Relaxed crystal structures

ZnBeS2 (I-42d), relaxed in HSE06:
{"group": "I-42d", "cell": {"a": 5.167, "c": 10.118}, "sites": [["Zn", "4a", 0, 0, 0], ["Be", "4b", 0, 0, 0.5], ["S", "8d", 0.2866, 0.25, 0.125]]}

ZnBeS2 (Pna21), relaxed in HSE06:
{"group": "Pna2_1", "cell": {"a": 6.245, "b": 7.27, "c": 5.953}, "sites": [["Zn", "4a", 0.0881, 0.6238, 0], ["Be", "4a", 0.0763, 0.1256, -0.0011], ["S", "4a", 0.0654, 0.1083, 0.3544], ["S", "4a", 0.1, 0.6417, 0.3927]]}

LiZn2AlS4 (Pmn21), relaxed in HSE06:
{"group": "Pmn2_1", "cell": {"a": 7.747, "b": 6.586, "c": 6.24}, "sites": [["Zn", "4b", 0.2481, 0.331, 0], ["Al", "2a", 0, 0.8252, -0.0013], ["Li", "2a", 0, 0.161, 0.496], ["S", "2a", 0, 0.8176, 0.3609], ["S", "2a", 0, 0.1518, 0.8857], ["S", "4b", 0.2607, 0.3314, 0.3772]]}

ZnCl2 (I-42d), relaxed in HSE06:
{"group": "I-42d", "cell": {"a": 5.889, "c": 9.995}, "sites": [["Zn", "4a", 0, 0, 0], ["Cl", "8d", 0.2085, 0.25, 0.125]]}

ZnBeSe2 (Pna21), relaxed in HSE06:
{"group": "Pna2_1", "cell": {"a": 6.592, "b": 7.664, "c": 6.287}, "sites": [["Zn", "4a", 0.0876, 0.6239, 0], ["Be", "4a", 0.077, 0.1256, -0.0013], ["Se", "4a", 0.067, 0.1095, 0.3555], ["Se", "4a", 0.099, 0.6405, 0.3909]]}

ZnBeS2 (P41212), relaxed in HSE06:
{"group": "P4_12_12", "cell": {"a": 6.219, "c": 7.314}, "sites": [["Be", "4a", 0.1756, 0.1756, 0], ["Zn", "4a", 0.827, 0.827, 0], ["S", "8b", 0.3317, 0.2925, 0.7675]]}

ZnBeS2 (Pca21), relaxed in HSE06:
{"group": "Pca2_1", "cell": {"a": 6.24, "b": 7.289, "c": 11.875}, "sites": [["Be", "4a", 0.4061, 0.3752, 0], ["Zn", "4a", 0.4138, 0.8754, 0.0001], ["Be", "4a", 0.7469, 0.8753, 0.25], ["Zn", "4a", 0.746, 0.3737, 0.2503], ["S", "4a", 0.3965, 0.357, 0.1788], ["S", "4a", 0.4255, 0.8938, 0.1963], ["S", "4a", 0.7403, 0.8575, 0.4274], ["S", "4a", 0.769, 0.3917, 0.447]]}

ZnBeS2 (Pmc21), relaxed in HSE06:
{"group": "Pmc2_1", "cell": {"a": 3.606, "b": 6.315, "c": 5.962}, "sites": [["Zn", "2a", 0, 0.328, 0], ["Be", "2b", 0.5, 0.8406, -0.0034], ["S", "2a", 0, 0.3154, 0.3917], ["S", "2b", 0.5, 0.8563, 0.3518]]}
